Relaxed point defects in CuZn14Al6Ga3TaV7N32 (P1)

Each is one defect in a periodic cell, named by the atoms that it adds and removes. Nearby atoms may have rearranged, and its site needn't be the most stable one. Unless it was free, the lattice is the bulk crystal's, which may come from another functional.

Li in place of one Zn atom (Al12Cu2Ga6LiN64Ta2V14Zn27, charge +1), loosely relaxed in r2SCAN:
128
Lattice="-0.0439 0.0036 -10.3285 -0.0036 -10.976 0.0039 -12.7934 -0.0041 -0.0007" pbc="T T T"
Ga -5.567 -6.406 -10.317
V -10.435 -3.694 -10.31
Zn -7.228 -3.647 -10.321
Zn -8.867 -0.974 -10.326
Cu -8.879 -6.403 -10.227
N -3.911 -9.226 -8.542
N -10.348 -9.14 -8.482
N -10.383 -3.734 -8.502
N -3.912 -3.741 -8.523
N -7.355 -9.194 -8.39
N -11.994 -6.55 -8.381
N -5.6 -6.472 -8.392
N -12.14 -0.974 -8.445
N -5.736 -0.993 -8.435
N -0.921 -9.022 -8.282
N -2.205 -6.309 -8.314
N -7.275 -3.539 -8.279
N -0.896 -3.52 -8.299
N -8.729 -0.918 -8.292
N -2.305 -0.86 -8.303
N -8.82 -6.452 -8.107
Al -8.874 -10.103 -7.773
Zn -5.612 -10.053 -7.814
Al -2.421 -10.04 -7.771
Al -10.407 -7.378 -7.764
Zn -3.88 -7.326 -7.767
Zn -5.59 -4.551 -7.751
Al -2.386 -4.518 -7.771
V -7.225 -1.798 -7.756
Zn -4.004 -1.845 -7.781
V -0.821 -1.777 -7.754
Zn -12.042 -10.054 -7.724
Ta -7.147 -7.435 -7.718
V -0.784 -7.293 -7.749
Zn -12.044 -4.568 -7.746
Ga -8.839 -4.56 -7.722
Zn -10.451 -1.865 -7.736
N -0.723 -7.251 -5.958
N -9.075 -10.054 -5.901
N -2.598 -9.993 -5.899
N -5.668 -9.212 -5.909
N -6.511 -7.982 -5.901
N -10.51 -7.511 -5.885
N -2.513 -4.428 -5.883
N -7.173 -1.721 -5.93
N -0.752 -1.698 -5.949
N -8.937 -4.473 -5.785
N -11.95 -10.105 -5.678
N -3.803 -7.325 -5.71
N -11.928 -4.593 -5.719
N -5.507 -4.625 -5.713
N -10.543 -1.939 -5.709
N -4.119 -1.919 -5.734
V -10.434 -9.193 -5.181
Zn -0.858 -9.142 -5.174
V -3.959 -9.017 -5.19
Ga -11.966 -6.427 -5.167
V -10.432 -3.674 -5.151
V -3.999 -3.687 -5.185
Zn -0.8 -3.575 -5.166
Al -12.026 -0.927 -5.174
Zn -2.439 -0.896 -5.16
Ga -5.443 -6.475 -5.124
Zn -2.257 -6.279 -5.121
Zn -7.23 -3.692 -5.139
Al -5.663 -1.204 -5.083
Zn -8.884 -0.955 -5.146
Li -7.472 -9.346 -4.957
Cu -9.159 -6.304 -5.047
N -3.92 -9.212 -3.365
N -3.889 -3.732 -3.389
N -10.322 -9.155 -3.304
N -10.381 -3.713 -3.349
N -12.13 -0.975 -3.285
N -5.718 -1.002 -3.276
N -11.998 -6.553 -3.21
N -5.605 -6.43 -3.229
N -0.918 -9.018 -3.127
N -8.887 -6.413 -3.088
N -2.205 -6.304 -3.112
N -7.278 -3.538 -3.112
N -0.887 -3.518 -3.133
N -8.718 -0.905 -3.113
N -2.296 -0.851 -3.132
N -7.324 -9.166 -3.016
Zn -12.033 -10.05 -2.574
Al -8.845 -10.095 -2.56
Zn -5.586 -10.053 -2.608
Al -2.419 -10.027 -2.6
Al -10.412 -7.388 -2.595
Zn -3.909 -7.33 -2.584
V -0.781 -7.296 -2.567
Zn -12.032 -4.566 -2.578
Zn -5.576 -4.524 -2.577
Al -2.375 -4.512 -2.584
Zn -10.44 -1.851 -2.56
V -7.222 -1.801 -2.56
Zn -3.978 -1.838 -2.571
V -0.804 -1.775 -2.587
Ta -7.212 -7.316 -2.546
Ga -8.849 -4.551 -2.544
N -0.718 -7.255 -0.779
N -7.101 -1.73 -0.767
N -0.705 -1.713 -0.786
N -8.966 -10.036 -0.676
N -2.491 -9.987 -0.713
N -10.462 -7.497 -0.702
N -2.498 -4.466 -0.708
N -3.992 -7.446 -0.568
N -7.113 -7.249 -0.625
N -11.895 -4.599 -0.56
N -5.458 -4.557 -0.55
N -8.907 -4.483 -0.611
N -11.882 -10.112 -0.523
N -5.443 -10.124 -0.547
N -10.497 -1.948 -0.538
N -4.077 -1.929 -0.544
Zn -7.195 -9.19 -0.091
V -10.394 -9.18 -0.012
V -3.961 -9.185 -0.021
Zn -0.795 -9.143 0
Ga -11.933 -6.427 -0.008
Zn -2.372 -6.377 -0.011
V -3.967 -3.665 -0.002
Zn -0.782 -3.609 -0.01
Al -11.979 -0.939 -0.005
Al -5.575 -0.932 -0.008
Zn -2.396 -0.914 -0.011

Li in place of one Zn atom (Al24Cu4Ga12LiN128Ta4V28Zn55, charge -1), loosely relaxed in r2SCAN:
256
Lattice="-0.0474 -10.9724 -10.3246 0.0403 -10.9797 10.3324 -12.7495 -0.0078 10.3278" pbc="T T T"
V -0.817 -12.763 -7.748
N -0.761 -7.247 -5.952
N -0.726 -12.695 -5.945
N -2.52 -9.988 -5.861
Zn -0.817 -14.593 -5.175
Zn -2.419 -11.898 -5.16
V -3.993 -9.194 -5.16
Zn -0.815 -9.137 -5.16
N -3.882 -14.714 -3.361
N -5.712 -12.008 -3.288
N -3.904 -9.253 -3.349
N -0.891 -14.507 -3.133
N -2.281 -11.84 -3.12
N -0.903 -9.031 -3.112
N -2.232 -6.339 -3.138
V -0.789 -18.275 -2.574
Al -2.379 -15.514 -2.592
V -7.2 -12.779 -2.584
Zn -3.986 -12.832 -2.585
V -0.794 -12.763 -2.584
Zn -5.585 -10.106 -2.565
Al -2.394 -10.049 -2.579
Zn -3.936 -7.349 -2.582
V -0.793 -7.301 -2.579
N -0.734 -18.231 -0.781
N -7.099 -12.699 -0.78
N -0.702 -12.694 -0.779
N -0.732 -7.255 -0.785
N -0.697 -1.718 -0.782
N -2.499 -15.461 -0.711
N -8.924 -9.996 -0.705
N -2.491 -9.995 -0.697
N -2.495 -4.488 -0.714
N -4.008 -7.462 -0.555
N -7.097 -7.275 -0.65
N -5.463 -15.525 -0.546
N -4.071 -12.905 -0.544
N -5.454 -10.124 -0.531
Zn -0.789 -20.12 0.008
Zn -2.391 -17.367 -0.003
Zn -7.196 -14.611 0.005
V -3.967 -14.643 -0.004
Zn -0.793 -14.594 -0.008
Zn -8.807 -11.925 0.003
Al -5.579 -11.919 -0.001
Zn -2.397 -11.902 0.008
V -10.37 -9.17 -0.023
Zn -7.18 -9.171 0.043
V -3.965 -9.197 0.007
Zn -0.788 -9.145 0.003
Ga -5.533 -6.404 0.031
Zn -2.387 -6.392 -0.003
V -3.963 -3.671 -0.007
Zn -0.79 -3.619 -0.012
N -3.884 -20.232 1.819
N -10.363 -14.678 1.815
N -3.863 -14.715 1.801
N -3.873 -9.256 1.811
N -10.285 -9.131 1.838
N -3.858 -3.744 1.797
N -5.591 -17.398 1.942
N -12.101 -11.952 1.882
N -5.691 -12.003 1.881
N -5.581 -6.424 1.948
N -2.213 -17.315 2.028
N -7.254 -14.517 2.038
N -0.87 -14.511 2.032
N -8.683 -11.863 2.035
N -2.257 -11.845 2.044
N -0.874 -9.033 2.046
N -2.202 -6.34 2.025
N -0.866 -3.535 2.028
N -2.256 -0.867 2.042
N -0.881 -20.01 2.052
N -7.264 -9.164 2.071
N -8.879 -6.397 2.077
Al -2.375 -21.026 2.587
Ta -7.198 -18.276 2.595
Zn -3.919 -18.327 2.575
V -0.775 -18.278 2.589
Ga -8.827 -15.512 2.6
Zn -5.557 -15.487 2.585
Al -2.36 -15.516 2.572
Zn -10.392 -12.813 2.597
V -7.178 -12.773 2.583
Zn -3.967 -12.826 2.58
V -0.772 -12.767 2.58
Zn -11.981 -10.054 2.603
Al -8.791 -10.079 2.587
Zn -5.567 -10.09 2.627
Al -2.367 -10.052 2.592
Al -10.391 -7.362 2.555
Ta -7.197 -7.293 2.624
Zn -3.915 -7.35 2.586
V -0.766 -7.302 2.585
Zn -5.551 -4.52 2.593
Al -2.355 -4.542 2.571
Zn -3.961 -1.858 2.572
N -7.074 -12.694 4.386
N -0.677 -12.696 4.384
N -10.469 -7.496 4.436
N -0.704 -7.249 4.377
N -2.471 -4.488 4.45
N -7.072 -1.732 4.38
N -7.084 -18.247 4.505
N -2.477 -15.465 4.452
N -8.892 -15.435 4.537
N -8.982 -10.02 4.455
N -2.437 -9.995 4.467
N -7.08 -7.239 4.507
N -8.896 -4.461 4.538
N -5.436 -21.105 4.632
N -3.993 -18.439 4.61
N -11.878 -15.571 4.597
N -5.444 -15.533 4.616
N -10.466 -12.906 4.622
N -4.044 -12.92 4.62
N -11.878 -10.115 4.644
N -5.352 -10.141 4.626
N -3.977 -7.458 4.604
N -5.43 -4.55 4.621
N -4.042 -1.931 4.612
V -10.36 -9.177 5.139
Ga -11.92 -6.429 5.143
Zn -7.161 -20.147 5.176
Cu -8.818 -17.374 5.196
Ga -5.52 -17.38 5.184
Zn -2.373 -17.366 5.164
V -10.373 -14.655 5.171
Zn -7.17 -14.604 5.169
V -3.944 -14.649 5.161
Zn -0.772 -14.596 5.153
Al -11.957 -11.911 5.156
Zn -8.781 -11.908 5.168
Al -5.547 -11.91 5.159
Zn -2.376 -11.894 5.165
Li -7.163 -9.159 5.159
V -3.934 -9.204 5.17
Zn -0.763 -9.138 5.166
Cu -8.799 -6.434 5.195
Ga -5.513 -6.423 5.18
Zn -2.372 -6.397 5.159
V -10.373 -3.683 5.167
V -3.938 -3.669 5.158
Zn -7.167 -3.648 5.167
Al -5.551 -0.951 5.152
N -10.261 -20.111 7.013
N -10.339 -14.678 6.98
N -3.839 -14.721 6.967
N -12.079 -11.956 7.046
N -5.666 -12.012 7.044
N -3.849 -9.263 6.989
N -10.266 -9.141 7.019
N -10.338 -3.703 6.975
N -11.965 -17.526 7.108
N -5.567 -17.4 7.112
N -11.972 -6.556 7.104
N -5.55 -6.426 7.108
N -7.242 -20.138 7.21
N -7.229 -14.523 7.202
N -0.848 -14.512 7.196
N -8.656 -11.865 7.204
N -2.233 -11.848 7.209
N -7.239 -9.144 7.235
N -0.848 -9.034 7.215
N -8.865 -6.401 7.245
N -2.176 -6.341 7.193
N -7.229 -3.547 7.202
N -8.656 -0.89 7.194
N -8.853 -17.375 7.25
Al -8.767 -21.06 7.737
Al -10.372 -18.341 7.722
Zn -11.98 -15.537 7.743
Al -2.336 -15.519 7.738
V -7.155 -12.778 7.743
Zn -3.943 -12.832 7.741
V -0.749 -12.768 7.744
Al -8.753 -10.068 7.718
Zn -5.554 -10.084 7.726
Al -2.347 -10.052 7.748
Al -10.372 -7.375 7.714
Zn -3.89 -7.36 7.734
Ta -7.178 -7.307 7.745
Zn -11.977 -4.567 7.736
Zn -5.527 -4.525 7.745
Ta -7.173 -18.281 7.767
Ga -8.804 -15.513 7.762
Zn -5.532 -15.488 7.756
Zn -10.365 -12.813 7.757
Zn -11.956 -10.054 7.753
Ga -8.805 -4.55 7.757
Zn -10.365 -1.844 7.754
N -10.444 -18.478 9.612
N -7.055 -12.707 9.551
N -8.893 -10.009 9.626
N -2.442 -9.999 9.634
N -10.442 -7.505 9.61
N -8.873 -15.44 9.699
N -7.061 -7.267 9.671
N -8.871 -4.46 9.697
N -11.824 -21.091 9.809
N -11.858 -15.576 9.762
N -5.422 -15.535 9.785
N -10.445 -12.91 9.782
N -4.023 -12.915 9.782
N -11.828 -10.117 9.805
N -5.4 -10.132 9.793
N -3.961 -7.467 9.772
N -11.856 -4.601 9.757
N -10.438 -1.929 9.778
Ga -11.905 -17.403 10.317
V -10.353 -14.662 10.335
Zn -7.153 -14.616 10.336
Al -11.932 -11.918 10.323
Zn -8.764 -11.933 10.323
Al -5.532 -11.926 10.316
Zn -2.352 -11.907 10.335
V -10.33 -9.179 10.304
Zn -7.134 -9.169 10.316
V -3.921 -9.203 10.329
Ga -11.901 -6.429 10.31
Ga -5.497 -6.409 10.333
V -10.35 -3.685 10.331
Al -11.926 -0.942 10.321
Cu -8.791 -17.378 10.364
Cu -8.794 -6.402 10.354
N -10.319 -14.684 12.142
N -12.056 -11.955 12.21
N -5.648 -12.017 12.203
N -10.238 -9.138 12.176
N -11.952 -17.532 12.272
N -11.942 -6.555 12.268
N -7.212 -14.528 12.371
N -8.639 -11.872 12.363
N -7.218 -9.163 12.364
N -8.831 -6.4 12.411
Zn -11.96 -15.547 12.908
Ga -8.788 -15.527 12.935
Zn -10.349 -12.823 12.921
V -7.136 -12.787 12.907
Zn -11.939 -10.058 12.919
Al -8.742 -10.087 12.891
Zn -5.52 -10.113 12.915
Al -10.347 -7.368 12.88
Zn -11.956 -4.568 12.902
N -8.86 -10.006 14.784
N -10.416 -7.504 14.774
N -11.838 -15.578 14.927
N -10.421 -12.907 14.945
N -11.795 -10.114 14.969
Al -11.908 -11.919 15.487
Zn -8.739 -11.94 15.489
V -10.303 -9.177 15.468
Ga -11.878 -6.424 15.476
N -12.033 -11.956 17.374
Zn -11.914 -10.059 18.087
